Relaxed structures: Fm-3m TaN(100) on Cmc21 Si2N2O(010)

9 cells of TaN(100) on 2 of Si2N2O(010), with [01-1] along [100]; the film is strained by +4.2% and −4.7% in the plane and +0.5% along its normal. The learned potential PET-MAD placed the film on the substrate, for up to three pairs of terminations. DFT then relaxed up to 6 Å on each side of the interface, with the rest of the substrate held and the rest of the film rigid, and the same atoms of each slab alone.

The interface (110 N, 28 O, 56 Si and 54 Ta atoms), relaxed in r2SCAN+rVV10:
248
Lattice="0 8.8743 0 -9.6977 0 0 0 0 44.8" pbc="T T F"
N -6.551 2.575 6.71
N -1.703 2.575 6.71
O -9.278 4.437 6.695
O -4.429 4.437 6.695
N -6.549 6.303 6.706
N -1.7 6.303 6.706
Si -5.048 2.983 7.067
Si -0.199 2.983 7.067
Si -5.047 5.891 7.066
Si -0.198 5.891 7.066
O -7.172 0.001 7.603
O -2.323 0.001 7.603
Si -7.257 1.605 7.874
Si -2.408 1.605 7.874
Si -7.256 7.27 7.872
Si -2.407 7.27 7.872
N -8.926 2.058 8.091
N -4.077 2.058 8.091
N -8.926 6.817 8.089
N -4.077 6.817 8.089
N -6.528 1.896 9.458
N -1.68 1.896 9.458
N -6.528 6.978 9.458
N -1.679 6.978 9.458
Si -4.851 1.571 9.586
Si -0.002 1.571 9.586
Si -4.85 7.303 9.583
Si -0.001 7.303 9.583
O -9.392 0 9.827
O -4.543 0 9.827
O -7.032 4.436 10.328
O -2.184 4.436 10.328
Si -7.271 2.857 10.671
Si -2.422 2.857 10.671
Si -7.271 6.016 10.672
Si -2.422 6.016 10.672
N -8.947 2.496 10.828
N -4.098 2.496 10.828
N -8.947 6.38 10.828
N -4.098 6.38 10.828
N -6.524 2.507 12.189
N -1.675 2.507 12.189
N -6.524 6.367 12.189
N -1.675 6.367 12.189
Si -4.85 2.869 12.336
Si -0.001 2.869 12.336
Si -4.85 6.005 12.336
Si -0.001 6.005 12.336
O -9.443 4.437 12.677
O -4.594 4.437 12.677
O -7.019 0 13.08
O -2.17 0 13.08
Si -7.274 1.568 13.421
Si -2.425 1.568 13.421
Si -7.274 7.306 13.421
Si -2.425 7.306 13.421
N -8.948 1.93 13.569
N -4.1 1.93 13.569
N -8.948 6.944 13.569
N -4.1 6.944 13.569
N -6.524 1.93 14.933
N -1.675 1.93 14.933
N -6.524 6.944 14.933
N -1.675 6.944 14.933
Si -4.85 1.568 15.081
Si -0.001 1.568 15.081
Si -4.85 7.306 15.081
Si -0.001 7.306 15.081
O -9.443 0 15.421
O -4.594 0 15.421
O -7.019 4.437 15.825
O -2.17 4.437 15.825
Si -7.274 2.869 16.166
Si -2.425 2.869 16.166
Si -7.274 6.005 16.166
Si -2.425 6.005 16.166
N -8.948 2.507 16.313
N -4.1 2.507 16.313
N -8.948 6.367 16.313
N -4.1 6.367 16.313
N -6.524 2.507 17.678
N -1.675 2.507 17.678
N -6.524 6.367 17.678
N -1.675 6.367 17.678
Si -4.85 2.869 17.826
Si -0.001 2.869 17.826
Si -4.85 6.005 17.826
Si -0.001 6.005 17.826
O -9.443 4.437 18.166
O -4.594 4.437 18.166
O -7.019 0 18.57
O -2.17 0 18.57
Si -7.274 1.568 18.91
Si -2.425 1.568 18.91
Si -7.274 7.306 18.91
Si -2.425 7.306 18.91
N -8.948 1.93 19.058
N -4.1 1.93 19.058
N -8.948 6.944 19.058
N -4.1 6.944 19.058
N -6.517 1.968 20.418
N -1.674 1.958 20.406
N -6.516 6.907 20.417
N -1.673 6.917 20.406
Si -4.854 1.57 20.575
Si -0.003 1.569 20.565
Si -4.854 7.306 20.575
Si -0.003 7.306 20.566
O -9.48 0 20.897
O -4.617 0.001 20.887
O -2.228 4.438 21.398
O -7.039 4.437 21.535
Si -7.254 2.825 21.72
Si -2.443 2.849 21.657
Si -2.443 6.026 21.656
Si -7.254 6.05 21.72
N -8.919 2.452 21.809
N -8.919 6.423 21.81
N -4.104 2.451 21.856
N -4.104 6.423 21.856
N -1.624 2.375 23.097
N -1.623 6.499 23.096
N -6.516 2.257 23.206
N -6.515 6.617 23.205
Si -0.005 2.847 23.282
Si -0.005 6.027 23.283
Si -4.886 2.855 23.368
Si -4.886 6.018 23.367
O -9.585 4.437 23.488
O -5.036 4.437 23.483
O -2.871 -0.001 23.799
Si -2.501 1.52 24.263
Si -2.499 7.354 24.263
Si -7.331 1.78 24.672
N -9.041 2.163 24.69
N -3.878 2.421 24.674
N -3.876 6.45 24.672
N -9.04 6.711 24.691
Si -7.33 7.095 24.671
O -7.078 0 24.907
N -1.812 1.406 25.866
N -1.812 7.468 25.867
N -1.694 4.437 26.284
Ta -0.21 2.841 26.578
Ta -0.21 6.033 26.581
Ta -3.385 2.938 26.659
Ta -3.388 5.935 26.656
N -8.387 4.437 26.78
N -5.004 4.437 26.822
Ta -3.277 0.001 26.917
Ta -0.399 0 26.871
N -4.949 1.452 26.99
Ta -6.69 2.939 26.97
Ta -6.686 5.938 26.971
N -4.944 7.423 26.985
Ta -6.636 8.87 27.026
N -8.366 1.398 27.062
N -8.366 7.475 27.063
Ta -1.857 4.441 28.713
Ta -1.836 1.549 28.834
Ta -1.838 7.327 28.835
Ta -8.225 4.43 28.913
Ta -5.177 1.382 29.045
N -0.198 2.991 29.007
Ta -5.079 4.447 28.965
N -0.195 5.883 29.008
Ta -5.178 7.486 29.043
N -3.433 0 29.102
N -0.162 0 29.092
Ta -8.226 1.627 29.062
N -3.499 2.959 29.07
N -3.497 5.918 29.073
Ta -8.233 7.253 29.065
N -6.873 8.873 29.244
N -6.576 2.994 29.265
N -6.595 5.882 29.266
N -1.775 1.483 31.047
N -1.79 4.438 30.961
N -1.773 7.393 31.047
N -4.939 1.481 31.231
N -8.247 4.438 31.197
N -4.95 4.439 31.202
N -4.94 7.394 31.23
N -8.267 1.485 31.256
N -8.266 7.391 31.258
Ta -6.605 0.001 31.413
Ta -3.324 0 31.425
Ta -0.212 0 31.397
Ta -3.335 2.97 31.41
Ta -0.203 2.98 31.405
Ta -3.334 5.906 31.412
Ta -0.202 5.896 31.404
Ta -6.59 2.962 31.46
Ta -6.59 5.912 31.462
Ta -8.626 1.48 33.411
Ta -5.393 1.48 33.411
Ta -2.16 1.48 33.411
Ta -8.626 4.438 33.411
Ta -5.393 4.438 33.411
Ta -2.16 4.438 33.411
Ta -8.626 7.396 33.411
Ta -5.393 7.396 33.411
Ta -2.16 7.396 33.411
N -7.018 0.003 33.602
N -3.785 0.003 33.602
N -0.553 0.003 33.602
N -7.018 2.961 33.602
N -3.785 2.961 33.602
N -0.553 2.961 33.602
N -7.018 5.919 33.602
N -3.785 5.919 33.602
N -0.553 5.919 33.602
N -8.554 1.48 35.616
N -5.322 1.48 35.616
N -2.089 1.48 35.616
N -8.554 4.438 35.616
N -5.322 4.438 35.616
N -2.089 4.438 35.616
N -8.554 7.396 35.616
N -5.322 7.396 35.616
N -2.089 7.396 35.616
Ta -6.946 2.957 35.856
Ta -3.713 2.957 35.856
Ta -0.48 2.957 35.856
Ta -6.946 5.915 35.856
Ta -3.713 5.915 35.856
Ta -0.48 5.915 35.856
Ta -6.946 8.873 35.856
Ta -3.713 8.873 35.856
Ta -0.48 8.873 35.856
Ta -8.671 1.475 37.788
Ta -5.438 1.475 37.788
Ta -2.205 1.475 37.788
Ta -8.671 4.433 37.788
Ta -5.438 4.433 37.788
Ta -2.205 4.433 37.788
Ta -8.671 7.391 37.788
Ta -5.438 7.391 37.788
Ta -2.205 7.391 37.788
N -7.052 2.957 38.138
N -3.82 2.957 38.138
N -0.587 2.957 38.138
N -7.052 5.915 38.138
N -3.82 5.915 38.138
N -0.587 5.915 38.138
N -7.052 8.873 38.138
N -3.82 8.873 38.138
N -0.587 8.873 38.138

The strained slab of Fm-3m TaN(100) alone (54 N and 54 Ta atoms), relaxed in r2SCAN+rVV10:
108
Lattice="0 8.8743 0 -9.6977 0 0 0 0 25.6" pbc="T T F"
N -8.015 1.478 7.035
N -4.782 1.478 7.035
N -1.549 1.478 7.034
N -8.014 4.436 7.035
N -4.781 4.436 7.035
N -1.549 4.436 7.035
N -8.014 7.394 7.035
N -4.782 7.394 7.035
N -1.549 7.394 7.034
Ta -9.628 2.957 7.432
Ta -6.395 2.957 7.432
Ta -3.162 2.957 7.432
Ta -9.627 5.915 7.432
Ta -6.395 5.915 7.432
Ta -3.162 5.915 7.432
Ta -9.629 8.873 7.432
Ta -6.396 8.873 7.432
Ta -3.163 8.873 7.432
Ta -8.141 1.478 9.366
Ta -4.909 1.478 9.366
Ta -1.676 1.478 9.366
Ta -8.142 4.436 9.366
Ta -4.909 4.437 9.366
Ta -1.677 4.437 9.366
Ta -8.141 7.395 9.366
Ta -4.909 7.395 9.366
Ta -1.676 7.395 9.366
N -6.536 -0.001 9.574
N -3.303 -0.001 9.574
N -0.07 -0.001 9.574
N -6.536 2.957 9.574
N -3.303 2.957 9.574
N -0.071 2.957 9.574
N -6.536 5.915 9.574
N -3.304 5.916 9.574
N -0.071 5.916 9.574
N -8.052 1.479 11.556
N -4.819 1.479 11.556
N -1.587 1.479 11.556
N -8.052 4.437 11.556
N -4.819 4.437 11.556
N -1.587 4.437 11.556
N -8.052 7.395 11.556
N -4.819 7.395 11.556
N -1.587 7.395 11.556
Ta -9.647 -0.001 11.868
Ta -6.415 0 11.868
Ta -3.182 0 11.868
Ta -9.647 2.958 11.868
Ta -6.415 2.958 11.868
Ta -3.182 2.958 11.868
Ta -9.647 5.916 11.868
Ta -6.415 5.916 11.868
Ta -3.182 5.916 11.868
Ta -8.498 1.478 13.825
Ta -5.265 1.478 13.825
Ta -2.033 1.478 13.825
Ta -8.498 4.437 13.825
Ta -5.265 4.437 13.825
Ta -2.033 4.437 13.825
Ta -8.498 7.395 13.825
Ta -5.265 7.395 13.825
Ta -2.033 7.395 13.825
N -6.89 0.002 14.016
N -3.658 0.002 14.016
N -0.425 0.002 14.016
N -6.89 2.96 14.016
N -3.658 2.96 14.016
N -0.425 2.96 14.016
N -6.89 5.918 14.016
N -3.658 5.918 14.016
N -0.425 5.918 14.016
N -8.426 1.479 16.029
N -5.194 1.479 16.029
N -1.961 1.479 16.029
N -8.426 4.437 16.029
N -5.194 4.437 16.029
N -1.961 4.437 16.029
N -8.426 7.395 16.029
N -5.194 7.395 16.029
N -1.961 7.395 16.029
Ta -6.818 2.956 16.27
Ta -3.585 2.956 16.27
Ta -0.353 2.956 16.27
Ta -6.818 5.914 16.27
Ta -3.585 5.914 16.27
Ta -0.353 5.914 16.27
Ta -6.818 8.872 16.27
Ta -3.585 8.872 16.27
Ta -0.353 8.872 16.27
Ta -8.543 1.474 18.201
Ta -5.31 1.474 18.201
Ta -2.078 1.474 18.201
Ta -8.543 4.432 18.201
Ta -5.31 4.432 18.201
Ta -2.078 4.432 18.201
Ta -8.543 7.39 18.201
Ta -5.31 7.39 18.201
Ta -2.078 7.39 18.201
N -6.925 2.956 18.552
N -3.692 2.956 18.552
N -0.459 2.956 18.552
N -6.925 5.914 18.552
N -3.692 5.914 18.552
N -0.459 5.914 18.552
N -6.925 8.872 18.552
N -3.692 8.872 18.552
N -0.459 8.872 18.552

The interface (110 N, 28 O, 56 Si and 54 Ta atoms), relaxed in r2SCAN+rVV10:
248
Lattice="0 8.8743 0 -9.6977 0 0 0 0 46.08" pbc="T T F"
O -6.757 0.002 7.114
O -1.908 0.002 7.114
N -8.96 1.727 7.657
N -4.111 1.727 7.657
N -8.959 7.149 7.657
N -4.11 7.149 7.657
Si -7.415 1.341 7.787
Si -2.566 1.341 7.787
Si -7.413 7.535 7.784
Si -2.564 7.535 7.784
N -6.498 1.956 9.031
N -1.649 1.956 9.031
N -6.497 6.92 9.029
N -1.649 6.92 9.029
Si -9.667 1.547 9.165
Si -4.818 1.547 9.165
Si -9.666 7.331 9.165
Si -4.817 7.331 9.165
O -9.58 0.002 9.725
O -4.731 0.002 9.725
O -6.981 4.438 9.918
O -2.132 4.438 9.918
Si -7.281 2.892 10.271
Si -2.432 2.892 10.271
Si -7.281 5.984 10.271
Si -2.433 5.984 10.271
N -8.947 2.534 10.399
N -4.098 2.534 10.399
N -8.948 6.344 10.399
N -4.099 6.344 10.399
N -6.524 2.513 11.769
N -1.675 2.513 11.769
N -6.523 6.363 11.768
N -1.674 6.363 11.768
Si -4.849 2.872 11.913
Si 0 2.872 11.913
Si -4.849 6.002 11.913
Si 0 6.002 11.913
O -9.451 4.437 12.27
O -4.603 4.437 12.27
O -7.019 0 12.654
O -2.17 0 12.654
Si -7.274 1.568 12.994
Si -2.425 1.568 12.994
Si -7.274 7.306 12.994
Si -2.425 7.306 12.994
N -8.948 1.93 13.142
N -4.1 1.93 13.142
N -8.948 6.944 13.142
N -4.1 6.944 13.142
N -6.524 1.93 14.507
N -1.675 1.93 14.507
N -6.524 6.944 14.507
N -1.675 6.944 14.507
Si -4.85 1.568 14.654
Si -0.001 1.568 14.654
Si -4.85 7.306 14.654
Si -0.001 7.306 14.654
O -9.443 0 14.995
O -4.594 0 14.995
O -7.019 4.437 15.398
O -2.17 4.437 15.398
Si -7.274 2.869 15.739
Si -2.425 2.869 15.739
Si -7.274 6.005 15.739
Si -2.425 6.005 15.739
N -8.948 2.507 15.886
N -4.1 2.507 15.886
N -8.948 6.367 15.886
N -4.1 6.367 15.886
N -6.524 2.507 17.252
N -1.675 2.507 17.252
N -6.524 6.367 17.252
N -1.675 6.367 17.252
Si -4.85 2.869 17.399
Si -0.001 2.869 17.399
Si -4.85 6.005 17.399
Si -0.001 6.005 17.399
O -9.443 4.437 17.739
O -4.594 4.437 17.739
O -7.019 0 18.143
O -2.17 0 18.143
Si -7.274 1.568 18.484
Si -2.425 1.568 18.484
Si -7.274 7.306 18.484
Si -2.425 7.306 18.484
N -8.948 1.93 18.631
N -4.1 1.93 18.631
N -8.948 6.944 18.631
N -4.1 6.944 18.631
N -6.524 1.93 19.996
N -1.675 1.93 19.996
N -6.524 6.944 19.996
N -1.675 6.944 19.996
Si -4.85 1.568 20.144
Si -0.001 1.568 20.144
Si -4.85 7.306 20.144
Si -0.001 7.306 20.144
O -9.438 0 20.491
O -4.596 0 20.484
O -7.005 4.436 20.912
O -2.144 4.438 20.977
Si -7.272 2.866 21.235
Si -7.269 6.007 21.235
Si -2.42 2.852 21.251
Si -2.42 6.024 21.252
N -8.952 2.522 21.363
N -4.096 2.511 21.367
N -8.948 6.356 21.367
N -4.095 6.365 21.37
N -6.509 2.486 22.739
N -6.507 6.389 22.739
N -1.676 2.418 22.754
N -1.674 6.455 22.754
Si -4.842 2.872 22.877
Si -0.02 2.871 22.866
Si -4.84 6.004 22.879
Si -0.018 6.008 22.871
O -9.491 4.439 23.216
O -4.597 4.437 23.201
O -6.999 0 23.783
Si -7.234 1.6 24.021
Si -7.227 7.274 24.022
O -2.308 8.873 23.992
Si -2.433 1.651 24.127
N -8.904 1.947 24.074
N -8.895 6.919 24.087
Si -2.424 7.22 24.133
N -4.122 1.982 24.15
N -4.114 6.891 24.151
Si -0.043 1.577 25.476
N -1.544 2.335 25.495
N -1.535 6.539 25.504
Si -0.029 7.291 25.495
N -6.611 2.042 25.558
N -6.597 6.816 25.55
O -0.419 8.87 25.582
Si -4.894 1.735 25.678
Si -4.886 7.146 25.677
O -4.638 0.003 25.976
N -9.065 1.601 27.09
N -9.044 7.287 27.115
N -8.73 4.451 27.285
Ta -7.36 2.886 27.387
N -2.784 4.439 27.437
Ta -7.33 5.96 27.361
N -5.886 4.435 27.463
Ta -1.31 2.95 27.55
Ta -1.303 5.915 27.56
Ta -0.938 0.004 27.791
Ta -7.619 0.032 27.872
N -2.675 1.462 27.89
Ta -4.311 3.019 27.878
Ta -4.299 5.874 27.881
N -2.667 7.422 27.894
Ta -4.237 0.006 28.082
N -5.891 1.439 28.114
N -5.901 7.461 28.1
Ta -9.291 4.43 29.506
Ta -9.257 1.561 29.621
N -7.644 5.914 29.649
Ta -9.261 7.341 29.607
N -7.611 2.991 29.702
Ta -2.695 4.436 29.792
Ta -5.993 4.475 29.762
N -1.133 0.009 30.031
Ta -2.848 1.416 29.982
N -1.177 2.966 29.985
N -1.184 5.922 29.963
Ta -2.857 7.501 29.979
N -7.644 8.872 30.021
N -4.398 2.968 30.132
N -4.348 5.921 30.136
Ta -6.055 7.317 30.138
Ta -6.081 1.538 30.151
N -4.55 0.02 30.252
N -9.158 4.45 31.738
N -9.192 1.516 31.775
N -9.189 7.371 31.771
N -2.61 4.443 32.042
N -2.583 1.502 32.146
N -5.976 4.442 32.09
N -2.586 7.39 32.145
Ta -7.668 0.01 32.268
Ta -0.96 0.006 32.298
N -5.934 1.479 32.269
Ta -7.632 2.965 32.326
Ta -0.982 2.979 32.313
Ta -7.632 5.922 32.328
Ta -0.986 5.912 32.31
N -5.937 7.41 32.263
Ta -4.207 0.01 32.356
Ta -4.265 2.996 32.354
Ta -4.264 5.89 32.357
Ta -9.457 1.487 34.328
Ta -6.225 1.487 34.328
Ta -2.992 1.487 34.328
Ta -9.457 4.445 34.328
Ta -6.225 4.445 34.328
Ta -2.992 4.445 34.328
Ta -9.457 7.404 34.328
Ta -6.225 7.404 34.328
Ta -2.992 7.404 34.328
N -7.85 0.011 34.519
N -4.617 0.011 34.519
N -1.385 0.011 34.519
N -7.85 2.969 34.519
N -4.617 2.969 34.519
N -1.385 2.969 34.519
N -7.85 5.927 34.519
N -4.617 5.927 34.519
N -1.385 5.927 34.519
N -9.386 1.488 36.533
N -6.154 1.488 36.533
N -2.921 1.488 36.533
N -9.386 4.446 36.533
N -6.154 4.446 36.533
N -2.921 4.446 36.533
N -9.386 7.404 36.533
N -6.154 7.404 36.533
N -2.921 7.404 36.533
Ta -7.777 0.007 36.773
Ta -4.545 0.007 36.773
Ta -1.312 0.007 36.773
Ta -7.777 2.965 36.773
Ta -4.545 2.965 36.773
Ta -1.312 2.965 36.773
Ta -7.777 5.923 36.773
Ta -4.545 5.923 36.773
Ta -1.312 5.923 36.773
Ta -9.503 1.483 38.705
Ta -6.27 1.483 38.705
Ta -3.038 1.483 38.705
Ta -9.503 4.441 38.705
Ta -6.27 4.441 38.705
Ta -3.038 4.441 38.705
Ta -9.503 7.399 38.705
Ta -6.27 7.399 38.705
Ta -3.038 7.399 38.705
N -7.884 0.007 39.055
N -4.652 0.007 39.055
N -1.419 0.007 39.055
N -7.884 2.965 39.055
N -4.652 2.965 39.055
N -1.419 2.965 39.055
N -7.884 5.923 39.055
N -4.652 5.923 39.055
N -1.419 5.923 39.055
